Relaxed point defects in MgMnO3 (R-3)

Each is one defect in a periodic cell, named by the atoms that it adds and removes. Nearby atoms may have rearranged, and its site needn't be the most stable one. Unless it was free, the lattice is the bulk crystal's, which may come from another functional.

One O vacancy (Mg26Mn26O77), relaxed in r2SCAN:
129
Lattice="-2.4657 9.9648 4.5686 9.8626 -2.8471 4.5686 7.397 7.1177 -4.5686" pbc="T T T"
Mg 7.441 7.013 -2.732
Mg 7.367 4.278 -1.919
Mg 9.856 8.547 -1.919
O 4.271 4.196 -1.075
O 9.183 4.193 -1.069
O 11.468 5.887 -1.085
O 6.512 5.967 -1.128
O 3.945 7.021 -1.077
O 8.838 7.047 -1.094
O 9.021 10.154 -1.078
O 6.394 11.273 -1.1
Mn 2.456 1.415 -0.112
Mn 4.919 5.71 -0.137
Mn 9.829 5.694 -0.116
Mn 14.786 5.685 -0.138
Mn 7.402 10 -0.112
Mn 4.929 14.205 -0.133
Mn 9.856 2.845 0.113
Mn 4.922 2.852 0.114
Mn 2.449 7.111 0.116
Mn 12.306 7.116 0.101
Mn 4.92 11.371 0.1
Mn 9.847 11.398 0.146
Mn 7.388 7.119 0.155
O 10.531 4.336 1.035
O 5.595 4.36 1.036
O 3.42 5.79 1.049
O 13.262 5.769 1.032
O 10.687 6.943 1.044
O 5.728 6.965 1.041
O 8.036 8.64 1.044
O 5.879 10.05 1.028
O 5.578 12.858 1.047
O 3.109 0.066 1.057
O 0.938 1.518 1.092
O 5.891 1.533 1.059
O 10.826 1.529 1.066
O 3.296 2.662 1.061
O 8.233 2.653 1.063
O 13.174 2.655 1.067
O 0.65 4.334 1.064
O 15.452 4.352 1.077
O 8.419 5.722 1.101
O 0.834 6.925 1.061
O 15.626 6.904 1.106
O 3.101 8.607 1.061
O 12.976 8.606 1.055
O 10.831 10.07 1.065
O 3.292 11.196 1.057
O 8.31 11.276 1.149
O 10.538 12.905 1.06
O 3.436 14.334 1.061
O 8.373 14.346 1.059
O 5.795 15.412 1.056
Mg 4.919 -0.001 1.921
Mg 12.292 4.237 1.92
Mg 7.395 4.252 1.933
Mg 9.84 8.542 1.916
Mg 14.784 8.548 1.923
Mg 4.912 8.551 1.935
Mg 2.458 12.805 1.921
Mg 7.387 12.835 1.937
Mg 2.463 4.263 1.951
Mg 14.636 5.69 2.536
Mg 7.386 1.42 2.632
Mg 12.321 1.406 2.642
Mg -0.003 5.677 2.636
Mg 4.925 5.696 2.625
Mg 9.845 5.684 2.628
Mg 2.454 9.965 2.633
Mg 7.403 9.976 2.618
Mg 12.309 9.955 2.625
Mg 9.859 14.241 2.636
O 9.014 -1.253 3.509
O 6.428 -0.113 3.502
O 11.34 -0.117 3.516
O 9.189 1.333 3.516
O 4.274 1.352 3.495
O 6.552 3.027 3.498
O 11.477 3.016 3.497
O 3.965 4.168 3.504
O 8.893 4.151 3.51
O 1.804 5.624 3.512
O 6.737 5.621 3.496
O 11.656 5.611 3.497
O -0.842 7.283 3.491
O 4.089 7.301 3.497
O 9.013 7.299 3.498
O 13.94 7.272 3.495
O 1.493 8.432 3.495
O 6.426 8.441 3.499
O 11.348 8.427 3.501
O -0.67 9.883 3.511
O 4.265 9.891 3.5
O 9.203 9.889 3.508
O 14.112 9.881 3.493
O 1.606 11.566 3.507
O 6.547 11.565 3.499
O 11.487 11.568 3.507
O 3.95 12.703 3.499
O 8.895 12.717 3.521
O 13.828 12.704 3.512
O 11.676 14.155 3.501
Mn 9.853 2.837 4.45
Mn 4.923 2.853 4.443
Mn 2.472 7.116 4.446
Mn 7.39 7.12 4.44
Mn 12.309 7.108 4.448
Mn 4.926 11.386 4.446
Mn 9.856 11.387 4.451
Mn 9.851 -0.009 4.698
Mn 7.391 4.269 4.682
Mn 0.01 8.524 4.672
Mn 4.928 8.542 4.682
Mn 9.852 8.538 4.682
Mn 12.327 12.801 4.687
O 8.359 2.951 5.627
O 5.77 4.087 5.63
O 8.046 5.768 5.626
O 5.897 7.226 5.628
O 10.818 7.217 5.63
O 3.306 8.368 5.626
O 8.229 8.36 5.63
O 5.58 10.037 5.629
O 10.509 10.033 5.634
Mg 4.937 5.691 6.494
Mg 9.854 5.683 6.491
Mg 7.387 9.963 6.497
Mg 7.394 7.113 7.192
